Relaxed structures: Hf2NiGeSi

The outermost plane of Ge on both faces of a (010) film of Hf2NiGeSi was replaced by V or Pd. The film has 40 atoms in its cell. They relaxed, at the in-plane lattice that an earlier step gave it.

A (010) film of Hf2NiGeSi, about 8 Å thick (on the ordered crystal's own axes), relaxed in PBEsol:
40
Lattice="9.4612 -0.0001 0 -4.516 8.5608 0 0 0 18.7928" pbc="T T F"
Ge 3.464 0.155 6.347
Ge 1.481 8.405 6.347
Si -0.104 1.395 6.352
Si 5.049 7.165 6.352
Ni 7.097 1.999 6.527
Ni -2.151 6.561 6.527
Hf -0.662 4.211 6.575
Hf 5.607 4.35 6.575
Hf 2.263 2.671 6.735
Hf 2.682 5.889 6.735
Hf 1.582 0.002 8.314
Hf 3.364 8.559 8.314
Hf 4.893 1.589 8.351
Hf 0.052 6.971 8.351
Ni 0.076 2.399 8.47
Si 7.217 3.054 8.455
Ge 3.758 4.054 8.525
Ge 1.187 4.507 8.525
Si -2.272 5.506 8.455
Ni 4.869 6.162 8.47
Ge 3.445 0.227 10.267
Si -0.014 1.226 10.338
Ni 7.127 1.881 10.323
Ni -2.182 6.679 10.323
Si 4.959 7.335 10.338
Ge 1.5 8.334 10.267
Hf 2.31 2.691 10.441
Hf 2.635 5.87 10.441
Hf -0.676 4.282 10.479
Hf 5.622 4.279 10.479
Hf 4.94 1.609 12.057
Hf 0.005 6.952 12.057
Hf 7.865 0.07 12.217
Hf -2.92 8.491 12.217
Ni 0.106 2.281 12.266
Ni 4.839 6.28 12.266
Si 7.307 2.885 12.441
Ge 3.739 4.125 12.446
Ge 1.206 4.436 12.446
Si -2.362 5.676 12.441

A (010) film of Hf2NiGeSi, about 8 Å thick (on the ordered crystal's own axes), relaxed in r2SCAN:
40
Lattice="9.4612 -0.0001 0 -4.516 8.5608 0 0 0 18.7928" pbc="T T F"
Ge 3.474 0.144 6.326
Si -0.096 1.377 6.324
Si 5.042 7.184 6.324
Ge 1.471 8.417 6.326
Ni 7.109 2.008 6.524
Hf -0.662 4.19 6.54
Hf 5.607 4.371 6.54
Ni -2.164 6.553 6.524
Hf 2.272 2.672 6.683
Hf 2.673 5.889 6.683
Hf 7.867 0.003 8.31
Hf -2.922 8.558 8.31
Hf 4.885 1.585 8.362
Hf 0.061 6.976 8.362
Ni 0.064 2.381 8.456
Si 7.209 3.058 8.452
Ge 3.759 4.066 8.498
Ge 1.186 4.495 8.498
Si -2.264 5.503 8.452
Ni 4.881 6.179 8.456
Ge 3.444 0.215 10.295
Si -0.006 1.222 10.341
Ni 7.139 1.899 10.337
Ni -2.194 6.662 10.337
Si 4.951 7.338 10.341
Ge 1.501 8.346 10.295
Hf 2.319 2.695 10.431
Hf 2.627 5.865 10.431
Hf -0.664 4.277 10.483
Hf 5.609 4.283 10.483
Hf 4.931 1.609 12.109
Hf 0.014 6.952 12.109
Hf 7.865 0.09 12.253
Ni 0.094 2.272 12.269
Ni 4.851 6.288 12.269
Hf -2.92 8.47 12.253
Si 7.3 2.904 12.469
Ge 3.729 4.136 12.467
Ge 1.216 4.424 12.467
Si -2.354 5.657 12.469

A (010) film of Hf2NiGeSi, about 8 Å thick (on the ordered crystal's own axes), with V for the outermost Ge, relaxed in PBEsol:
40
Lattice="9.4612 -0.0001 0 -4.516 8.5608 0 0 0 19.0989" pbc="T T F"
V 5.619 0.159 6.395
Si -0.015 1.364 6.421
Si 4.96 7.196 6.421
V -0.673 8.401 6.395
Hf 5.625 4.238 6.736
Hf -0.68 4.322 6.736
Ni 7.272 2.068 6.781
Ni -2.326 6.493 6.781
Hf 2.333 2.68 6.876
Hf 2.613 5.881 6.876
Hf 1.663 0.01 8.354
Hf 3.283 8.551 8.354
Ni 0.047 2.381 8.52
Ni 4.898 6.18 8.52
Hf 4.842 1.604 8.566
Hf 0.103 6.956 8.566
Si 7.219 3.082 8.718
Ge 3.777 4.104 8.673
Ge 1.168 4.456 8.673
Si -2.274 5.479 8.718
Ge 3.426 0.176 10.426
Si -0.016 1.198 10.381
Si 4.961 7.362 10.381
Ge 1.519 8.385 10.426
Hf 2.361 2.676 10.533
Hf 2.584 5.885 10.533
Ni 7.156 1.899 10.579
Ni -2.211 6.662 10.579
Hf -0.595 4.29 10.745
Hf 5.541 4.271 10.745
Hf 4.871 1.6 12.223
Hf 0.075 6.961 12.223
Ni -0.068 2.213 12.318
Ni 5.014 6.348 12.318
Hf 1.578 0.042 12.363
Hf 3.367 8.519 12.363
Si 7.218 2.916 12.678
V 1.585 4.121 12.704
V 3.361 4.44 12.704
Si -2.273 5.645 12.678

A (010) film of Hf2NiGeSi, about 8 Å thick (on the ordered crystal's own axes), with V for the outermost Ge, relaxed in r2SCAN:
40
Lattice="9.4612 -0.0001 0 -4.516 8.5608 0 0 0 19.0989" pbc="T T F"
V 5.6 0.208 6.345
V -0.655 8.353 6.345
Si -0.008 1.363 6.398
Si 4.954 7.197 6.398
Hf 5.619 4.243 6.701
Hf -0.673 4.318 6.701
Ni 7.282 2.083 6.769
Hf 2.347 2.685 6.833
Hf 2.598 5.876 6.833
Ni -2.337 6.478 6.769
Hf 1.662 0.002 8.351
Hf 3.283 8.558 8.351
Ni 0.032 2.366 8.51
Ni 4.913 6.194 8.51
Hf 4.834 1.599 8.572
Hf 0.111 6.962 8.572
Si 7.213 3.084 8.711
Ge 3.78 4.116 8.653
Ge 1.166 4.445 8.653
Si -2.268 5.477 8.711
Ge 3.424 0.165 10.445
Si -0.01 1.197 10.388
Si 4.955 7.364 10.388
Ge 1.522 8.396 10.445
Hf 2.369 2.681 10.527
Hf 2.576 5.879 10.527
Ni 7.171 1.914 10.589
Ni -2.226 6.647 10.589
Hf -0.596 4.283 10.748
Hf 5.541 4.278 10.748
Hf 4.856 1.595 12.266
Ni -0.079 2.197 12.33
Ni 5.024 6.363 12.33
Hf 0.089 6.966 12.266
Hf 1.585 0.037 12.398
Hf 3.361 8.523 12.398
Si 7.212 2.917 12.701
Si -2.266 5.644 12.701
V 1.603 4.072 12.754
V 3.343 4.488 12.754

A (010) film of Hf2NiGeSi, about 8 Å thick (on the ordered crystal's own axes), with Pd for the outermost Ge, relaxed in PBEsol:
40
Lattice="9.4612 -0.0001 0 -4.516 8.5608 0 0 0 19.0989" pbc="T T F"
Pd 3.435 0.3 6.528
Si -0.129 1.368 6.49
Si 5.074 7.193 6.49
Pd 1.51 8.261 6.528
Ni 7.107 2.048 6.679
Hf -0.648 4.247 6.747
Hf 5.593 4.314 6.747
Ni -2.161 6.513 6.679
Hf 2.251 2.699 6.878
Hf 2.695 5.862 6.878
Hf 4.911 1.578 8.445
Hf 0.034 6.982 8.445
Hf 7.869 0.008 8.454
Hf -2.923 8.553 8.454
Ni 0.141 2.39 8.596
Si 7.257 3.059 8.63
Si -2.312 5.502 8.63
Ni 4.804 6.17 8.596
Ge 3.756 4.033 8.71
Ge 1.189 4.528 8.71
Ge 3.447 0.247 10.389
Ge 1.498 8.313 10.389
Si -0.054 1.221 10.469
Ni 7.062 1.89 10.503
Ni -2.117 6.671 10.503
Si 4.999 7.34 10.469
Hf -0.665 4.273 10.645
Hf 5.611 4.288 10.645
Hf 2.292 2.702 10.654
Hf 2.653 5.859 10.654
Hf 4.953 1.581 12.221
Hf -0.007 6.979 12.221
Hf 7.851 0.034 12.352
Ni 0.096 2.233 12.42
Ni 4.849 6.328 12.42
Hf -2.906 8.527 12.352
Si 7.332 2.913 12.609
Pd 3.768 3.98 12.571
Pd 1.177 4.58 12.571
Si -2.387 5.648 12.609

A (010) film of Hf2NiGeSi, about 8 Å thick (on the ordered crystal's own axes), with Pd for the outermost Ge, relaxed in r2SCAN:
40
Lattice="9.4612 -0.0001 0 -4.516 8.5608 0 0 0 19.0989" pbc="T T F"
Pd 3.434 0.297 6.503
Si -0.124 1.356 6.458
Si 5.069 7.205 6.458
Pd 1.511 8.264 6.503
Ni 7.12 2.057 6.671
Hf -0.648 4.238 6.72
Hf 5.594 4.323 6.72
Ni -2.175 6.504 6.671
Hf 2.256 2.699 6.841
Hf 2.689 5.862 6.841
Hf 7.865 0.016 8.453
Hf 4.903 1.579 8.455
Hf 0.043 6.982 8.455
Hf -2.92 8.545 8.453
Ni 0.132 2.375 8.579
Si 7.249 3.06 8.626
Si -2.304 5.501 8.626
Ni 4.814 6.186 8.579
Ge 3.758 4.042 8.69
Ge 1.187 4.518 8.69
Ge 3.445 0.238 10.409
Ge 1.5 8.323 10.409
Si -0.046 1.221 10.473
Ni 7.072 1.906 10.519
Ni -2.126 6.655 10.519
Si 4.991 7.34 10.473
Hf 2.301 2.702 10.644
Hf -0.662 4.264 10.646
Hf 5.607 4.296 10.646
Hf 2.645 5.859 10.644
Hf 4.947 1.582 12.258
Hf -0.002 6.979 12.258
Hf 7.852 0.042 12.378
Ni 0.083 2.223 12.427
Ni 4.862 6.337 12.427
Hf -2.906 8.518 12.378
Si 7.327 2.924 12.641
Pd 3.769 3.983 12.596
Pd 1.176 4.577 12.596
Si -2.382 5.636 12.641
